Relaxed structures: Fm-3m SrF2(111) on Pnma Bi2S3(100)

6 cells of SrF2(111) on 2 of Bi2S3(100), with [10-1] along [010]; the film is strained by +4.7% and −2.4% in the plane and −0.8% along its normal. The learned potential PET-MAD placed the film on the substrate, for up to three pairs of terminations. DFT then relaxed up to 6 Å on each side of the interface, with the rest of the substrate held and the rest of the film rigid, and the same atoms of each slab alone.

The interface (32 Bi, 72 F, 48 S and 36 Sr atoms), relaxed in r2SCAN+rVV10:
188
Lattice="3.9862 0 0 0 22.2035 0 0 0 56" pbc="T T F"
S 0.989 2.112 6.891
S 0.989 13.214 6.891
Bi 2.981 0.486 7.649
Bi 2.981 11.587 7.649
S 2.98 5.05 7.849
S 2.98 16.152 7.849
S 0.99 9.658 8.87
S 0.99 20.76 8.87
Bi 0.987 3.841 9.063
Bi 0.987 14.943 9.063
Bi 2.984 7.551 9.637
Bi 2.984 18.653 9.637
S 2.982 1.465 9.993
S 2.982 12.567 9.993
S 0.989 6.193 10.818
S 0.989 17.295 10.818
Bi 0.99 10.809 11.224
Bi 0.99 21.911 11.224
S 2.984 9.006 11.868
S 2.984 20.107 11.868
S 0.997 3.408 12.682
S 0.997 14.509 12.682
Bi 2.99 5.189 13.296
Bi 2.99 16.29 13.296
S 2.99 0.631 13.732
S 2.99 11.733 13.732
S 0.997 6.979 14.564
S 0.997 18.081 14.564
Bi 0.997 1.936 14.955
Bi 0.997 13.037 14.955
Bi 2.99 9.166 15.286
Bi 2.99 20.268 15.286
S 2.99 4.123 15.678
S 2.99 15.225 15.678
S 0.997 10.471 16.509
S 0.997 21.572 16.509
Bi 0.997 5.913 16.946
Bi 0.997 17.015 16.946
S 2.99 7.694 17.559
S 2.99 18.796 17.559
S 0.997 2.143 18.372
S 0.997 13.245 18.372
Bi 2.99 0.362 18.985
Bi 2.99 11.464 18.985
S 2.99 4.92 19.422
S 2.99 16.021 19.422
S 0.997 9.674 20.254
S 0.997 20.775 20.254
Bi 0.997 3.615 20.645
Bi 0.997 14.717 20.645
Bi 2.99 7.487 20.976
Bi 2.99 18.588 20.976
S 2.99 1.428 21.367
S 2.99 12.53 21.367
S 0.997 6.182 22.199
S 0.997 17.284 22.199
Bi 0.997 10.739 22.636
Bi 0.997 21.841 22.636
S 2.99 8.958 23.249
S 2.99 20.06 23.249
S 1.018 14.576 24.044
S 1.058 3.462 24.059
Bi 3.076 5.298 24.702
Bi 3.009 16.41 24.69
S 3.034 0.637 25.11
S 3.023 11.751 25.082
S 1.073 7.021 25.913
S 1 18.131 25.909
Bi 1.012 13.114 26.245
Bi 1.058 2.007 26.265
Bi 3.06 9.393 26.824
Bi 2.999 20.483 26.857
S 3.015 15.201 27.047
S 3.047 4.106 27.064
S 1.062 10.617 28.063
S 1.01 21.705 28.099
Bi 1.21 5.958 28.283
Bi 0.879 17.041 28.271
S 3.1 7.663 28.934
S 2.965 18.731 28.957
F 2.006 5.364 30.734
F 0.237 16.481 30.746
F 0.073 2.036 30.982
F 2.172 13.137 30.981
F 0.146 9.483 31.246
F 2.103 20.594 31.252
Sr 2.076 0.786 31.779
Sr 0.04 4.373 31.831
Sr 2.124 8.274 31.814
Sr 0.17 11.885 31.776
Sr 2.204 15.479 31.833
Sr 0.124 19.375 31.801
F 0.108 6.83 32.542
F 2.14 17.933 32.544
F 2.05 3.192 32.662
F 2.149 10.685 32.653
F 0.194 14.295 32.659
F 0.098 21.789 32.654
F 0.13 19.298 34.246
F 2.111 0.819 34.276
F 0.103 4.498 34.276
F 2.117 8.195 34.254
F 0.136 11.921 34.273
F 2.143 15.6 34.276
Sr 2.106 3.238 35.111
Sr 0.125 6.942 35.075
Sr 2.126 10.666 35.092
Sr 0.14 14.34 35.111
Sr 2.122 18.047 35.073
Sr 0.121 21.767 35.09
F 0.127 1.996 35.904
F 2.12 5.696 35.904
F 0.127 9.397 35.904
F 2.12 13.097 35.904
F 0.127 16.798 35.904
F 2.12 20.498 35.904
F 2.12 3.269 37.572
F 0.127 6.97 37.572
F 2.12 10.671 37.572
F 0.127 14.371 37.572
F 2.12 18.072 37.572
F 0.127 21.773 37.572
Sr 0.127 2.015 38.392
Sr 2.12 5.716 38.392
Sr 0.127 9.416 38.392
Sr 2.12 13.117 38.392
Sr 0.127 16.817 38.392
Sr 2.12 20.518 38.392
F 2.12 0.762 39.212
F 0.127 4.463 39.212
F 2.12 8.163 39.212
F 0.127 11.864 39.212
F 2.12 15.564 39.212
F 0.127 19.265 39.212
F 0.127 2.036 40.88
F 2.12 5.737 40.88
F 0.127 9.437 40.88
F 2.12 13.138 40.88
F 0.127 16.838 40.88
F 2.12 20.539 40.88
Sr 2.12 0.782 41.7
Sr 0.127 4.482 41.7
Sr 2.12 8.183 41.7
Sr 0.127 11.883 41.7
Sr 2.12 15.584 41.7
Sr 0.127 19.285 41.7
F 2.12 3.229 42.52
F 0.127 6.93 42.52
F 2.12 10.63 42.52
F 0.127 14.331 42.52
F 2.12 18.031 42.52
F 0.127 21.732 42.52
F 2.12 0.802 44.188
F 0.127 4.503 44.188
F 2.12 8.204 44.188
F 0.127 11.904 44.188
F 2.12 15.605 44.188
F 0.127 19.305 44.188
Sr 2.118 3.252 45.01
Sr 0.125 6.953 45.01
Sr 2.118 10.653 45.01
Sr 0.125 14.354 45.01
Sr 2.118 18.055 45.01
Sr 0.125 21.755 45.01
F 0.128 1.998 45.836
F 2.121 5.699 45.836
F 0.128 9.399 45.836
F 2.121 13.1 45.836
F 0.128 16.801 45.836
F 2.121 20.501 45.836
F 2.125 3.296 47.476
F 0.132 6.996 47.476
F 2.125 10.697 47.476
F 0.132 14.398 47.476
F 2.125 18.098 47.476
F 0.132 21.799 47.476
Sr 0.131 2.043 48.298
Sr 2.124 5.744 48.298
Sr 0.131 9.444 48.298
Sr 2.124 13.145 48.298
Sr 0.131 16.845 48.298
Sr 2.124 20.546 48.298
F 2.126 0.819 49.097
F 0.133 4.52 49.097
F 2.126 8.221 49.097
F 0.133 11.921 49.097
F 2.126 15.622 49.097
F 0.133 19.322 49.097

The strained slab of Fm-3m SrF2(111) alone (72 F and 36 Sr atoms), relaxed in r2SCAN+rVV10:
108
Lattice="3.9862 0 0 0 22.2035 0 0 0 32" pbc="T T F"
F 0.133 1.975 6.949
F 2.125 5.675 6.948
F 0.131 9.38 6.949
F 2.124 13.079 6.949
F 0.132 16.778 6.949
F 2.126 20.479 6.946
Sr 2.123 0.756 7.747
Sr 0.128 4.459 7.747
Sr 2.12 8.161 7.75
Sr 0.13 11.86 7.75
Sr 2.122 15.56 7.749
Sr 0.131 19.262 7.749
F 2.124 3.197 8.572
F 0.13 6.902 8.573
F 2.126 10.602 8.576
F 0.131 14.3 8.572
F 2.125 18 8.571
F 0.133 21.701 8.574
F 2.123 0.797 10.21
F 0.129 4.497 10.209
F 2.123 8.198 10.213
F 0.129 11.9 10.211
F 2.122 15.6 10.212
F 0.13 19.3 10.212
Sr 2.121 3.242 11.038
Sr 0.128 6.943 11.04
Sr 2.122 10.645 11.039
Sr 0.125 14.346 11.039
Sr 2.12 18.045 11.039
Sr 0.129 21.746 11.04
F 0.128 1.992 11.861
F 2.121 5.693 11.861
F 0.128 9.393 11.861
F 2.121 13.094 11.861
F 0.128 16.795 11.861
F 2.121 20.495 11.861
F 2.121 3.266 13.528
F 0.128 6.967 13.528
F 2.121 10.667 13.528
F 0.128 14.368 13.528
F 2.121 18.069 13.528
F 0.128 21.769 13.528
Sr 0.128 2.012 14.349
Sr 2.121 5.712 14.349
Sr 0.128 9.413 14.349
Sr 2.121 13.114 14.349
Sr 0.128 16.814 14.349
Sr 2.121 20.515 14.349
F 2.121 0.759 15.169
F 0.128 4.459 15.169
F 2.121 8.16 15.169
F 0.128 11.861 15.169
F 2.121 15.561 15.169
F 0.128 19.262 15.169
F 0.128 2.033 16.837
F 2.121 5.733 16.837
F 0.128 9.434 16.837
F 2.121 13.134 16.837
F 0.128 16.835 16.837
F 2.121 20.536 16.837
Sr 2.121 0.778 17.657
Sr 0.128 4.479 17.657
Sr 2.121 8.18 17.657
Sr 0.128 11.88 17.657
Sr 2.121 15.581 17.657
Sr 0.128 19.281 17.657
F 2.121 3.226 18.477
F 0.128 6.926 18.477
F 2.121 10.627 18.477
F 0.128 14.328 18.477
F 2.121 18.028 18.477
F 0.128 21.729 18.477
F 2.121 0.799 20.145
F 0.128 4.5 20.145
F 2.121 8.2 20.145
F 0.128 11.901 20.145
F 2.121 15.601 20.145
F 0.128 19.302 20.145
Sr 2.119 3.249 20.967
Sr 0.126 6.949 20.967
Sr 2.119 10.65 20.967
Sr 0.126 14.351 20.967
Sr 2.119 18.051 20.967
Sr 0.126 21.752 20.967
F 0.129 1.995 21.793
F 2.122 5.696 21.793
F 0.129 9.396 21.793
F 2.122 13.097 21.793
F 0.129 16.797 21.793
F 2.122 20.498 21.793
F 2.126 3.292 23.433
F 0.133 6.993 23.433
F 2.126 10.694 23.433
F 0.133 14.394 23.433
F 2.126 18.095 23.433
F 0.133 21.796 23.433
Sr 0.131 2.04 24.255
Sr 2.124 5.74 24.255
Sr 0.131 9.441 24.255
Sr 2.124 13.141 24.255
Sr 0.131 16.842 24.255
Sr 2.124 20.543 24.255
F 2.126 0.816 25.054
F 0.133 4.517 25.054
F 2.126 8.217 25.054
F 0.133 11.918 25.054
F 2.126 15.618 25.054
F 0.133 19.319 25.054
